Relaxed point defects in Hg3Ga2S6 (P21)

Each is one defect in a periodic cell, named by the atoms that it adds and removes. Nearby atoms may have rearranged, and its site needn't be the most stable one. Unless it was free, the lattice is the bulk crystal's, which may come from another functional.

One S vacancy (Ga12Hg18S35, charge +2), relaxed in r2SCAN:
65
Lattice="-7.9417 -6.4465 0.0016 2.3519 -6.4465 -10.2119 5.5898 -6.4465 10.2102" pbc="T T T"
S 1.411 -7.267 -7.537
S -2.792 -13.508 -6.969
S -5.038 -10.488 -6.488
Hg -2.732 -10.005 -6.484
Ga -4.855 -12.769 -6.278
S -0.399 -10.128 -6.065
Hg -0.505 -6.29 -6.101
Hg -0.304 -12.679 -6.021
Hg 2.819 -9.457 -4.107
Hg -5.265 -9.439 -4.124
S 2.774 -6.92 -4.091
Ga -0.726 -9.521 -3.849
S -0.599 -13.741 -3.745
S -0.546 -7.251 -3.722
Hg -2.857 -6.669 -3.435
Hg -2.873 -12.965 -3.339
S -2.784 -10.275 -3.148
S 5.152 -10.319 -3.086
S 0.96 -10.517 -2.663
S 0.891 -4.084 -2.711
Ga 0.348 -15.913 -0.875
Hg -2.355 -3.089 -0.889
Hg -2.794 -9.685 -0.695
S 0.818 -13.754 -0.619
Hg 4.956 -9.611 -0.632
S 0.845 -7.361 -0.605
S -7.042 -7.336 -0.615
Ga 0.973 -3.228 -0.576
S -2.856 -13.478 -0.53
S 5.107 -13.523 -0.541
Ga 0.931 -9.67 -0.532
S -2.856 -7.014 -0.537
Ga 7.05 -12.892 0.537
S 2.85 -10.373 0.534
S -5.037 -10.256 0.488
Ga -0.947 -12.841 0.579
Ga -0.916 -6.462 0.565
Hg 2.873 -6.435 0.644
S -0.843 -17.001 0.653
Hg 2.956 -12.979 0.745
S -0.829 -10.542 0.661
S -0.76 -4.133 0.683
Hg -4.95 -7.04 0.811
S -0.93 -13.737 2.687
S -0.91 -7.299 2.702
S 2.769 -13.658 3.127
S 2.8 -7.087 3.1
Hg 2.841 -9.768 3.283
Hg -5.124 -9.845 3.388
S 0.565 -10.524 3.737
S 0.537 -4.055 3.763
Ga 0.796 -12.783 3.896
Ga 0.806 -6.317 3.91
Hg -2.774 -12.721 4.129
S -2.815 -10.163 4.053
S 5.126 -10.189 4.073
Hg 0.426 -9.409 5.994
S 0.43 -13.355 6.097
S 0.437 -6.902 6.107
Ga 4.766 -9.565 6.234
Ga -3.195 -9.54 6.208
S 5.018 -7.309 6.459
Hg 2.745 -6.554 6.804
S 2.753 -10.344 7.052
S -1.46 -10.516 7.466

One S vacancy (Ga12Hg18S35, charge -2), loosely relaxed in r2SCAN:
65
Lattice="-7.9417 -6.4465 0.0016 2.3519 -6.4465 -10.2119 5.5898 -6.4465 10.2102" pbc="T T T"
S 1.429 -7.262 -7.524
Hg -2.631 -9.985 -7.255
S -2.805 -13.633 -7.143
S -4.927 -10.557 -6.437
Ga -4.754 -12.823 -6.303
Hg -0.478 -12.773 -6.106
Hg -0.501 -6.406 -6.097
S -0.449 -10.226 -5.969
Hg -5.144 -9.539 -4.138
Hg 2.765 -9.528 -4.142
S 2.79 -6.98 -4.115
S -0.609 -13.806 -3.772
Ga -0.859 -9.581 -3.845
S -0.633 -7.326 -3.742
Hg -2.867 -13.007 -3.325
S 5.121 -10.354 -3.082
Hg -2.848 -6.409 -3.103
S -2.822 -10.355 -2.988
S 0.914 -10.519 -2.653
S 0.942 -4.054 -2.672
Ga 1.038 -15.986 -0.851
S 0.79 -13.665 -0.65
Hg 5.306 -9.649 -0.618
S 0.855 -7.352 -0.648
S 5.124 -13.571 -0.474
S -2.851 -13.517 -0.502
Hg -2.923 -9.606 -0.527
Ga 0.943 -9.645 -0.542
S -6.921 -7.353 -0.474
Ga 0.844 -3.158 -0.521
S -2.858 -7.05 -0.439
S -0.556 -17.035 0.511
Ga 7.149 -12.949 0.496
S -5.123 -10.356 0.503
S 2.939 -10.211 0.477
Ga -0.873 -6.353 0.519
S -0.937 -4.11 0.477
Ga -0.942 -12.842 0.58
Hg 2.899 -12.767 0.562
S -0.819 -10.54 0.643
Hg 2.859 -6.466 0.637
Hg -4.309 -5.41 1.05
S -0.926 -13.759 2.688
S -0.9 -7.278 2.664
S 2.807 -13.695 2.962
S 2.809 -7.128 3.098
Hg 2.899 -9.779 3.249
Hg -5.182 -9.744 3.169
S 0.637 -10.626 3.675
S 0.535 -4.136 3.774
Ga 0.871 -12.884 3.884
Ga 0.809 -6.38 3.939
S -2.889 -10.234 4.014
Hg -2.764 -12.755 4.206
S 5.112 -10.271 4.191
Hg 0.566 -9.622 5.997
S 0.539 -13.449 6.059
S 0.484 -7.054 6.096
Ga -3.23 -9.598 6.17
Ga 4.751 -9.617 6.365
S 5.003 -7.351 6.483
Hg 2.721 -6.619 7.083
S -1.48 -10.548 7.307
S 2.768 -10.279 7.302
Hg 1.251 -9.472 9.598

One S vacancy (Ga12Hg18S35, charge +1, atomic moments summing to 0.6 μB), loosely relaxed in r2SCAN:
65
Lattice="-7.9417 -6.4465 0.0016 2.3519 -6.4465 -10.2119 5.5898 -6.4465 10.2102" pbc="T T T"
S 1.422 -7.303 -7.509
S -2.789 -13.495 -6.98
S -5.04 -10.499 -6.483
Hg -2.735 -9.973 -6.476
Ga -4.852 -12.779 -6.265
S -0.398 -10.144 -6.057
Hg -0.53 -6.308 -6.111
Hg -0.307 -12.707 -6.006
Hg 2.827 -9.468 -4.107
Hg -5.269 -9.44 -4.137
S 2.783 -6.929 -4.081
Ga -0.72 -9.53 -3.847
S -0.613 -13.769 -3.745
S -0.542 -7.266 -3.722
Hg -2.855 -6.673 -3.383
Hg -2.874 -12.955 -3.275
S -2.779 -10.272 -3.136
S 5.137 -10.334 -3.106
S 0.966 -10.515 -2.653
S 0.891 -4.089 -2.714
Ga 0.119 -15.877 -0.959
Hg -2.332 -3.097 -0.902
Hg -2.782 -9.67 -0.679
S 0.787 -13.763 -0.628
Hg 5.034 -9.607 -0.617
S -7.051 -7.332 -0.638
S 0.847 -7.335 -0.628
Ga 0.99 -3.216 -0.588
S 5.125 -13.546 -0.523
S -2.857 -13.438 -0.513
Ga 0.957 -9.642 -0.531
S -2.84 -6.996 -0.531
S 2.889 -10.314 0.517
S -5.028 -10.234 0.488
Ga 7.056 -12.916 0.564
Ga -0.93 -12.816 0.575
Ga -0.896 -6.447 0.567
Hg 2.875 -6.433 0.635
S -0.81 -17.056 0.722
Hg 2.891 -12.992 0.69
S -0.804 -10.514 0.666
S -0.729 -4.125 0.687
Hg -4.975 -6.993 0.784
S -0.919 -13.715 2.688
S -0.893 -7.295 2.697
S 2.773 -13.668 3.142
S 2.805 -7.076 3.1
Hg 2.854 -9.752 3.216
Hg -5.134 -9.817 3.352
S 0.588 -10.53 3.743
S 0.535 -4.062 3.763
Ga 0.813 -12.783 3.911
Ga 0.815 -6.32 3.921
S -2.824 -10.163 4.021
Hg -2.776 -12.72 4.137
S 5.129 -10.204 4.061
Hg 0.41 -9.433 6.012
S 0.431 -13.363 6.111
S 0.439 -6.923 6.105
Ga -3.206 -9.566 6.181
Ga 4.762 -9.581 6.216
S 5.007 -7.331 6.448
Hg 2.736 -6.552 6.884
S 2.756 -10.36 7.044
S -1.49 -10.525 7.443

One S vacancy (Ga12Hg18S35, charge -1, atomic moments summing to 0.6 μB), loosely relaxed in r2SCAN:
65
Lattice="-7.9417 -6.4465 0.0016 2.3519 -6.4465 -10.2119 5.5898 -6.4465 10.2102" pbc="T T T"
S 1.388 -7.256 -7.526
S -2.818 -13.495 -7.134
S -5.035 -10.501 -6.46
Hg -2.728 -10.011 -6.55
Ga -4.838 -12.791 -6.304
Hg -0.362 -12.814 -6.125
S -0.409 -10.206 -6.066
Hg -0.591 -6.348 -6.125
Hg 2.889 -9.52 -4.138
Hg -5.271 -9.42 -4.086
S 2.813 -6.966 -4.119
Ga -0.741 -9.555 -3.866
S -0.585 -13.756 -3.783
S -0.56 -7.306 -3.772
Hg -2.845 -12.959 -3.347
S -2.773 -10.305 -3.112
S 5.169 -10.346 -3.051
Hg -2.788 -6.439 -3.104
S 0.984 -10.515 -2.677
S 0.91 -4.082 -2.681
Ga 0.999 -16.021 -0.781
S 0.84 -13.718 -0.64
Hg -2.823 -9.664 -0.631
Ga 0.973 -9.648 -0.553
Hg 5.24 -9.613 -0.592
S -7.009 -7.356 -0.558
S 0.882 -7.35 -0.645
S 5.113 -13.702 -0.477
S -2.814 -13.486 -0.525
S -2.796 -7.124 -0.487
Ga 0.844 -3.201 -0.523
S -0.624 -17.055 0.525
Ga 7.069 -12.952 0.499
S -5.089 -10.306 0.46
S 2.942 -10.257 0.488
Ga -0.865 -6.361 0.512
S -0.948 -4.117 0.488
Ga -0.898 -12.861 0.58
Hg 2.974 -12.833 0.558
S -0.781 -10.557 0.627
Hg 2.893 -6.433 0.608
Hg -4.94 -5.96 0.684
S -0.914 -13.721 2.707
S -0.84 -7.281 2.653
S 2.789 -13.681 2.983
Hg -5.139 -9.686 3.1
S 2.839 -7.091 3.067
Hg 2.876 -9.74 3.235
S 0.614 -10.568 3.689
S 0.57 -4.081 3.753
Ga 0.883 -12.817 3.884
Ga 0.858 -6.328 3.918
S -2.881 -10.177 4.042
Hg -2.78 -12.711 4.191
S 5.086 -10.235 4.196
Hg 0.603 -9.561 6.014
S 0.562 -13.38 6.072
S 0.503 -7 6.072
Ga -3.194 -9.561 6.209
Ga 4.711 -9.597 6.372
S 4.998 -7.338 6.466
Hg 2.722 -6.621 7.111
S -1.434 -10.517 7.348
S 2.75 -10.287 7.333
Hg 1.29 -9.848 9.766

One Hg vacancy (Ga12Hg17S36, charge -2), loosely relaxed in r2SCAN:
65
Lattice="-7.9417 -6.4465 0.0016 2.3519 -6.4465 -10.2119 5.5898 -6.4465 10.2102" pbc="T T T"
S -2.769 -10.491 -9.738
S 1.426 -7.28 -7.492
S -2.834 -13.473 -7.408
Hg -2.732 -9.815 -7.195
S -4.983 -10.548 -6.415
Ga -4.707 -12.809 -6.33
Hg -0.657 -12.8 -6.232
S -0.522 -10.223 -6.095
Hg -0.429 -6.294 -6.057
Hg 2.774 -9.511 -4.158
Hg -5.105 -9.504 -4.128
S 2.855 -6.971 -4.139
Ga -0.865 -9.58 -3.943
S -0.558 -13.742 -3.818
S -0.618 -7.332 -3.769
Hg -2.82 -12.995 -3.295
S 5.136 -10.312 -3.061
S -2.803 -10.338 -2.999
Hg -2.841 -6.529 -2.954
S 0.903 -10.51 -2.715
S 0.935 -4.044 -2.689
S 0.823 -13.808 -0.611
Ga 0.922 -9.662 -0.58
Hg 5.123 -9.681 -0.586
Hg -2.871 -9.478 -0.561
S 0.848 -7.358 -0.642
Ga 0.891 -3.116 -0.562
Ga 0.963 -16.131 -0.524
S -2.843 -13.527 -0.502
S 5.104 -13.522 -0.509
S -7.015 -7.331 -0.516
Hg -2.964 -3.254 -0.499
S -2.949 -6.975 -0.376
Ga 7.098 -12.946 0.54
S -5.097 -10.302 0.481
S 2.852 -10.285 0.5
Ga -0.937 -6.458 0.513
S -0.806 -17.054 0.633
Ga -0.919 -12.884 0.57
Hg 2.889 -12.894 0.599
S -0.818 -10.579 0.603
Hg 2.858 -6.392 0.603
S -0.814 -4.148 0.59
S -0.913 -13.712 2.717
S -0.913 -7.258 2.686
S 2.808 -13.545 3.059
S 2.795 -7.11 3.062
Hg -5.135 -9.524 3.183
Hg 2.832 -9.777 3.303
S 0.564 -10.542 3.767
S 0.605 -4.081 3.755
Ga 0.845 -12.799 3.95
Ga 0.808 -6.331 3.908
Hg -2.82 -12.703 4.144
S -2.887 -10.181 4.115
S 5.106 -10.18 4.128
S 0.542 -13.414 6.117
Hg 0.463 -9.526 6.103
S 0.493 -6.97 6.09
Ga 4.795 -9.555 6.316
Ga -3.175 -9.548 6.289
S 5.039 -7.293 6.458
Hg 2.76 -6.556 6.951
S 2.807 -10.288 7.173
S -1.445 -10.487 7.513

One Ga vacancy (Ga11Hg18S36, charge -3), loosely relaxed in r2SCAN:
65
Lattice="-7.9417 -6.4465 0.0016 2.3519 -6.4465 -10.2119 5.5898 -6.4465 10.2102" pbc="T T T"
S -2.71 -10.252 -9.778
S 1.463 -7.258 -7.512
S -2.779 -13.519 -7.217
Hg -2.735 -9.819 -7.034
S -5.008 -10.519 -6.464
Ga -4.719 -12.774 -6.305
Hg -0.319 -12.857 -6.18
S -0.51 -10.246 -6.124
Hg -0.429 -6.304 -6.059
Hg -5.125 -9.514 -4.121
Hg 2.747 -9.421 -4.144
S 2.847 -6.916 -4.139
Ga -0.862 -9.616 -3.967
S -0.673 -13.739 -3.78
S -0.69 -7.358 -3.817
Hg -2.893 -12.958 -2.997
S -2.82 -10.314 -3.017
S 5.117 -10.29 -3.025
Hg -2.925 -6.594 -2.9
S 0.9 -10.62 -2.827
S 0.921 -3.993 -2.689
S 0.987 -7.466 -1.045
S 0.844 -13.79 -0.664
Ga 0.96 -9.663 -0.733
S -7.118 -7.272 -0.665
Ga 0.943 -16.099 -0.605
Hg 5.089 -9.506 -0.575
Hg -2.663 -3.302 -0.554
S 5.127 -13.496 -0.498
Hg -2.96 -9.5 -0.497
Ga 0.856 -3.156 -0.483
S -2.943 -13.431 -0.371
S -2.739 -7.015 -0.424
Hg -4.976 -6.474 0.432
Ga -0.922 -12.845 0.471
S -0.776 -10.563 0.506
S -5.136 -10.431 0.454
S 2.852 -10.317 0.473
S -0.801 -16.986 0.602
Hg 2.886 -12.887 0.568
Ga 7.053 -12.855 0.564
S -0.752 -4.076 0.687
Hg 1.978 -6.863 0.982
S -0.853 -13.698 2.638
S -0.784 -7.354 2.817
S 2.834 -13.558 3.03
Hg -5.156 -9.738 3
S 2.802 -7.041 3.243
Hg 2.845 -9.742 3.264
S 0.576 -10.528 3.734
Ga 0.881 -12.779 3.896
S 0.595 -4.11 3.851
Hg -2.642 -12.64 4.096
S -2.912 -10.155 4.109
S 5.117 -10.193 4.093
Ga 0.718 -6.373 4.103
S 0.52 -13.412 6.04
Hg 0.462 -9.473 6.045
Ga 4.78 -9.567 6.28
Ga -3.225 -9.527 6.283
S 0.51 -6.963 6.308
S 5.023 -7.302 6.369
Hg 2.817 -6.487 7.037
S 2.79 -10.303 7.119
S -1.46 -10.49 7.466

One Ga vacancy (Ga11Hg18S36, charge -2, atomic moments summing to 0.7 μB), relaxed in r2SCAN:
65
Lattice="-7.9417 -6.4465 0.0016 2.3519 -6.4465 -10.2119 5.5898 -6.4465 10.2102" pbc="T T T"
S -2.715 -10.253 -9.768
S 1.458 -7.269 -7.518
S -2.781 -13.519 -7.22
Hg -2.76 -9.815 -7.042
S -5.027 -10.526 -6.452
Ga -4.723 -12.78 -6.305
Hg -0.357 -12.836 -6.134
S -0.531 -10.25 -6.123
Hg -0.439 -6.306 -6.074
Hg 2.74 -9.437 -4.162
Hg -5.114 -9.514 -4.112
S 2.843 -6.935 -4.142
Ga -0.864 -9.62 -3.957
S -0.677 -13.739 -3.766
S -0.673 -7.362 -3.821
Hg -2.91 -12.963 -2.988
S -2.821 -10.313 -3
S 5.104 -10.292 -3.036
Hg -2.901 -6.597 -2.934
S 0.904 -10.622 -2.825
S 0.921 -4.008 -2.679
S 0.966 -7.455 -1.035
S 0.835 -13.786 -0.674
Ga 0.968 -9.661 -0.73
S -7.119 -7.281 -0.651
Ga 0.936 -16.093 -0.596
Hg 5.092 -9.516 -0.582
S 5.118 -13.484 -0.505
Hg -2.914 -9.491 -0.49
Hg -2.681 -3.232 -0.531
Ga 0.912 -3.152 -0.496
S -2.946 -13.436 -0.374
S -2.737 -6.992 -0.433
Hg -4.97 -6.474 0.433
Ga -0.926 -12.848 0.477
S -0.762 -10.566 0.521
S -5.106 -10.422 0.461
S 2.858 -10.313 0.474
S -0.806 -16.985 0.613
Hg 2.863 -12.879 0.572
Ga 7.048 -12.848 0.567
S -0.741 -4.168 0.607
Hg 2.07 -6.862 0.94
S -0.855 -13.694 2.648
S -0.843 -7.345 2.808
S 2.829 -13.555 3.027
Hg -5.146 -9.737 3.005
S 2.807 -7.045 3.225
Hg 2.849 -9.757 3.269
S 0.576 -10.512 3.758
S 0.574 -4.104 3.793
Ga 0.876 -12.774 3.9
Hg -2.639 -12.635 4.108
S 5.114 -10.197 4.11
S -2.907 -10.146 4.11
Ga 0.736 -6.362 4.061
S 0.526 -13.408 6.052
Hg 0.472 -9.5 6.096
Ga 4.783 -9.559 6.293
Ga -3.231 -9.531 6.285
S 0.504 -6.968 6.253
S 5.025 -7.295 6.381
Hg 2.806 -6.489 7.013
S 2.803 -10.304 7.167
S -1.469 -10.494 7.478

One interstitial S atom (Ga12Hg18S37, charge -2), relaxed in r2SCAN:
67
Lattice="-7.9417 -6.4465 0.0016 2.3519 -6.4465 -10.2119 5.5898 -6.4465 10.2102" pbc="T T T"
S -2.693 -10.252 -9.709
S 1.839 -7.597 -7.568
S -2.628 -13.471 -7.158
Hg -2.848 -9.754 -6.924
S -5.085 -10.63 -6.446
Ga -4.675 -12.861 -6.303
S -0.521 -10.152 -6.158
Hg -0.342 -12.686 -6.084
Hg -0.299 -6.557 -6.133
Hg -5.26 -9.529 -4.177
Hg 2.887 -9.526 -4.144
S 2.905 -6.981 -4.113
Ga -0.82 -9.531 -3.989
S -0.526 -13.705 -3.762
S -0.573 -7.253 -3.817
Hg -2.906 -6.581 -3.569
Hg -2.787 -12.926 -3.242
S -2.81 -10.246 -3.115
S 5.18 -10.234 -3.016
S 0.897 -10.451 -2.782
S 0.884 -3.987 -2.573
S 5.138 -13.673 -0.734
Ga 0.892 -9.543 -0.67
S 0.784 -7.228 -0.724
Hg -2.812 -3.311 -0.665
Ga 1.023 -15.993 -0.618
S 0.919 -13.666 -0.58
S -2.823 -13.449 -0.56
Hg -2.869 -9.534 -0.646
S -7.195 -7.276 -0.602
S -2.871 -6.968 -0.566
Ga 0.92 -3.097 -0.469
Hg 5.035 -9.674 -0.447
S 2.73 -10.132 0.43
S -0.691 -16.928 0.488
Ga -0.913 -12.791 0.536
S -5.064 -10.252 0.519
Hg -5.165 -6.408 0.545
Ga -0.94 -6.39 0.526
S -0.834 -10.476 0.558
Hg 2.864 -6.435 0.573
Hg 2.936 -12.905 0.742
Ga 6.802 -12.833 0.728
S -0.815 -4.104 0.692
S 4.96 -11.91 1.943
S -1.146 -13.658 2.644
S -0.888 -7.273 2.65
S 2.762 -7.224 2.977
Hg -5.061 -9.651 3.211
S 2.455 -13.674 3.29
Hg 2.982 -10.154 3.614
S 0.614 -10.551 3.717
S 0.646 -4.094 3.743
Ga 0.874 -6.343 3.849
Ga 0.523 -12.844 3.971
Hg -3.078 -12.735 4.137
S -2.817 -10.174 4.124
S 5.23 -9.964 4.361
Hg 0.486 -9.43 6.019
S 0.492 -6.91 6.02
S 0.316 -13.407 6.21
Ga -3.15 -9.515 6.283
Ga 4.791 -9.369 6.446
S 5.029 -7.106 6.52
Hg 2.704 -6.46 7.011
S 2.793 -10.328 7.086
S -1.364 -10.405 7.467

One interstitial S atom (Ga12Hg18S37, charge -1, atomic moments summing to 0.7 μB), relaxed in r2SCAN:
67
Lattice="-7.9417 -6.4465 0.0016 2.3519 -6.4465 -10.2119 5.5898 -6.4465 10.2102" pbc="T T T"
S -2.694 -10.268 -9.762
S 1.807 -7.629 -7.561
S -2.662 -13.499 -7.17
Hg -2.884 -9.821 -7.048
S -5.111 -10.665 -6.446
Ga -4.694 -12.891 -6.283
Hg -0.382 -12.698 -6.098
S -0.578 -10.167 -6.145
Hg -0.313 -6.699 -6.083
Hg -5.147 -9.526 -4.184
Hg 2.833 -9.524 -4.125
S 2.889 -6.989 -4.091
Ga -0.865 -9.575 -3.967
S -0.528 -13.733 -3.781
S -0.588 -7.302 -3.774
Hg -2.882 -6.479 -3.392
Hg -2.79 -12.991 -3.247
S -2.829 -10.302 -3.073
S 5.165 -10.264 -3.035
S 0.875 -10.496 -2.774
S 0.928 -4.005 -2.631
Ga 1.018 -15.975 -0.661
Ga 0.893 -9.593 -0.663
S 0.794 -7.277 -0.705
S 0.887 -13.67 -0.647
Hg -2.878 -9.58 -0.613
S -7.225 -7.274 -0.605
S -2.874 -6.995 -0.567
Hg -2.805 -3.197 -0.619
S -2.847 -13.459 -0.549
S 5.092 -13.515 -0.536
Hg 5.072 -9.65 -0.506
Ga 0.911 -3.104 -0.516
S 2.769 -10.194 0.43
S -0.675 -16.883 0.508
Ga -0.909 -12.812 0.51
S -5.09 -10.241 0.516
Hg -5.172 -6.441 0.532
Ga -0.937 -6.405 0.524
S -0.827 -10.501 0.572
Hg 2.842 -6.41 0.57
Hg 2.92 -12.82 0.732
S -0.814 -4.11 0.654
Ga 6.872 -12.757 0.818
S 5.073 -11.713 2.193
S -1.075 -13.654 2.635
S -0.894 -7.269 2.66
S 2.763 -7.151 2.995
S 2.539 -13.697 3.116
Hg -5.096 -9.691 3.243
Hg 2.913 -9.957 3.556
S 0.601 -10.542 3.704
S 0.599 -4.086 3.764
Ga 0.638 -12.834 3.906
Ga 0.849 -6.327 3.878
Hg -2.989 -12.747 4.134
S -2.832 -10.186 4.11
S 5.205 -9.755 4.203
Hg 0.429 -9.453 6.004
S 0.402 -13.419 6.118
S 0.492 -6.932 6.058
Ga -3.158 -9.541 6.272
Ga 4.827 -9.435 6.409
S 5.019 -7.161 6.536
Hg 2.72 -6.481 6.99
S 2.811 -10.275 7.114
S -1.382 -10.462 7.455

One interstitial Hg atom (Ga12Hg19S36, charge +2), relaxed in r2SCAN:
67
Lattice="-7.9417 -6.4465 0.0016 2.3519 -6.4465 -10.2119 5.5898 -6.4465 10.2102" pbc="T T T"
S -2.731 -10.301 -9.736
S 1.471 -7.309 -7.545
S -2.82 -13.585 -7.222
Hg -2.771 -9.756 -6.955
S -5.03 -10.51 -6.497
Hg -0.511 -12.645 -6.429
Ga -4.758 -12.755 -6.329
S -0.47 -10.15 -6.172
Hg -0.349 -6.262 -6.103
Hg 3.041 -9.375 -4.362
Hg -5.23 -9.478 -4.191
S 2.796 -6.932 -4.161
S -0.884 -13.809 -4.07
Ga -0.837 -9.522 -4.016
S -0.551 -7.29 -3.79
Hg -2.845 -6.628 -3.417
Hg -2.985 -12.799 -3.072
S 5.121 -10.343 -3.069
S -2.793 -10.241 -3.106
Hg 1.072 -12.803 -2.84
S 1.003 -10.292 -2.753
S 0.927 -4.115 -2.735
S -7.122 -7.365 -0.705
S 0.828 -7.342 -0.682
Ga 0.925 -16.178 -0.583
Hg -2.846 -9.565 -0.629
Hg 5.12 -9.649 -0.599
S -2.851 -7.018 -0.57
Hg -2.834 -3.282 -0.608
Ga 0.925 -3.226 -0.617
S 0.881 -13.825 -0.486
S 5.102 -13.554 -0.521
S -2.86 -13.504 -0.531
Ga 0.937 -9.624 -0.515
S -5.069 -10.302 0.439
Ga 7.054 -12.921 0.533
S 2.875 -10.268 0.488
Hg -5.103 -6.454 0.537
Ga -0.918 -6.447 0.517
S -0.815 -17.049 0.612
Ga -0.963 -12.847 0.57
S -0.828 -10.563 0.582
Hg 2.809 -6.43 0.62
S -0.79 -4.144 0.615
Hg 3.041 -12.808 0.747
S -0.936 -13.77 2.648
S -0.916 -7.333 2.654
S 2.798 -7.161 3.034
S 2.807 -13.544 3.109
Hg -5.105 -9.826 3.135
Hg 2.836 -9.853 3.332
S 0.534 -10.536 3.665
S 0.545 -4.131 3.687
Ga 0.825 -6.37 3.839
Ga 0.78 -12.797 3.852
S -2.85 -10.236 4.046
Hg -2.829 -12.772 4.097
S 5.125 -10.183 4.074
S 0.453 -13.387 6.047
S 0.697 -7.176 6.012
Hg 0.53 -9.832 6.074
Ga -3.204 -9.654 6.211
Ga 4.791 -9.591 6.263
S 5.076 -7.346 6.396
S 2.83 -10.378 7.14
Hg 2.896 -6.491 7.083
S -1.471 -10.488 7.475

One interstitial Ga atom (Ga13Hg18S36, charge +3), loosely relaxed in r2SCAN:
67
Lattice="-7.9417 -6.4465 0.0016 2.3519 -6.4465 -10.2119 5.5898 -6.4465 10.2102" pbc="T T T"
S -2.72 -10.323 -9.744
S 1.417 -7.266 -7.462
Hg -2.581 -9.704 -7.238
S -2.782 -13.475 -7.053
Ga -4.798 -12.836 -6.248
S -4.86 -10.475 -6.236
Hg -0.345 -12.669 -6.006
S -0.479 -10.154 -6.038
Hg -0.502 -6.461 -6.01
Hg 2.71 -9.518 -4.114
S 2.783 -6.945 -4.069
Ga -0.854 -9.53 -3.873
S -0.547 -13.72 -3.696
Hg -5.01 -9.39 -3.7
S -0.57 -7.276 -3.678
Hg -2.849 -13.097 -3.412
S 5.157 -10.346 -3.111
Hg -2.814 -6.458 -3.128
S -2.776 -10.38 -2.982
S 0.87 -10.515 -2.662
S 0.928 -4.073 -2.665
Hg 4.907 -9.471 -0.817
Hg -2.783 -3.22 -0.671
S 0.829 -13.765 -0.615
S -7.145 -7.316 -0.594
S 0.782 -7.342 -0.596
Ga 0.961 -16.042 -0.548
S 5.09 -13.5 -0.493
S -2.891 -13.433 -0.489
Hg -2.831 -9.662 -0.529
Ga 0.869 -9.649 -0.547
S -2.864 -7.06 -0.453
Ga 0.882 -3.198 -0.511
Ga -0.938 -12.878 0.512
S 2.849 -10.27 0.475
Hg 2.877 -12.85 0.573
Ga 6.994 -12.939 0.619
S -5.109 -10.211 0.558
Ga -0.935 -6.419 0.625
Hg 2.773 -6.311 0.561
S -0.909 -16.959 0.674
S -0.808 -10.597 0.728
Hg -5.086 -6.544 0.686
S -0.851 -4.103 0.694
S -0.904 -7.297 2.75
Ga -1.025 -16.062 2.848
S -0.929 -13.735 2.758
S 2.803 -13.533 3.041
Hg 2.568 -9.552 2.983
S 2.816 -7.041 3.055
Hg -5.117 -9.708 3.361
S 0.569 -4.064 3.783
S 0.545 -10.609 3.862
S 5.025 -10.238 4.016
Ga 0.812 -6.317 3.958
Ga 0.916 -12.822 4.058
S -2.806 -10.113 4.117
Hg -3.005 -12.564 4.316
Hg 0.403 -9.473 6.129
S 0.502 -6.95 6.141
S 0.501 -13.362 6.207
Ga -3.141 -9.524 6.325
Ga 4.862 -9.516 6.3
S 5.101 -7.283 6.499
Hg 2.78 -6.603 6.965
S 2.844 -10.26 7.063
S -1.461 -10.527 7.583

One interstitial Ga atom (Ga13Hg18S36, charge +1), relaxed in r2SCAN:
67
Lattice="-7.9417 -6.4465 0.0016 2.3519 -6.4465 -10.2119 5.5898 -6.4465 10.2102" pbc="T T T"
S -2.752 -10.301 -9.687
S 1.455 -7.299 -7.548
S -2.796 -13.506 -7.109
Hg -2.804 -9.821 -6.918
S -5.097 -10.506 -6.468
Ga -4.802 -12.761 -6.3
Hg -0.392 -12.698 -6.099
S -0.52 -10.161 -6.107
Hg -0.479 -6.542 -6.117
Hg 2.683 -9.475 -4.208
Hg -5.148 -9.496 -4.117
S 2.792 -6.944 -4.125
Ga -0.863 -9.575 -3.913
S -0.555 -13.721 -3.769
S -0.589 -7.326 -3.733
Hg -2.851 -13.043 -3.382
S 5.145 -10.327 -3.235
Hg -2.839 -6.523 -3.2
S -2.838 -10.352 -3.085
S 0.887 -10.532 -2.732
S 0.954 -4.099 -2.647
Hg 4.912 -9.717 -0.864
S 0.835 -13.795 -0.655
Ga 0.97 -16.098 -0.613
S -2.839 -13.518 -0.575
Hg -2.9 -9.682 -0.639
Ga 0.875 -9.658 -0.614
S -7.096 -7.388 -0.634
S 0.813 -7.348 -0.644
Hg -2.866 -3.237 -0.554
S 5.075 -13.526 -0.522
S -2.862 -7.082 -0.493
Ga 0.937 -3.248 -0.518
S -0.833 -17.071 0.439
Ga 7.027 -12.938 0.518
Ga -0.917 -12.848 0.48
S 2.799 -10.27 0.475
Hg 2.85 -12.841 0.583
S -0.842 -10.561 0.606
S -5.078 -10.315 0.552
Hg -5.091 -6.458 0.633
Ga -0.922 -6.45 0.565
Hg 2.88 -6.47 0.56
S -0.824 -4.147 0.649
Ga 5.534 -9.118 2.077
S -0.915 -13.595 2.699
S -0.895 -7.304 2.702
S 2.773 -13.566 3.037
S 2.816 -7.109 3.067
Hg -5.11 -9.727 3.3
Hg 2.758 -9.734 3.409
S 0.565 -4.075 3.718
S 0.513 -10.528 3.773
Ga 0.822 -6.323 3.914
Ga 0.877 -12.756 3.992
S -2.811 -10.135 4.073
Hg -2.892 -12.633 4.23
S 5.01 -10.349 4.285
S 0.485 -13.406 6.128
Hg 0.438 -9.46 6.094
S 0.491 -6.934 6.096
Ga -3.126 -9.525 6.261
Ga 4.796 -9.576 6.442
S 5.053 -7.317 6.483
Hg 2.765 -6.591 6.936
S 2.77 -10.306 7.188
S -1.422 -10.517 7.482
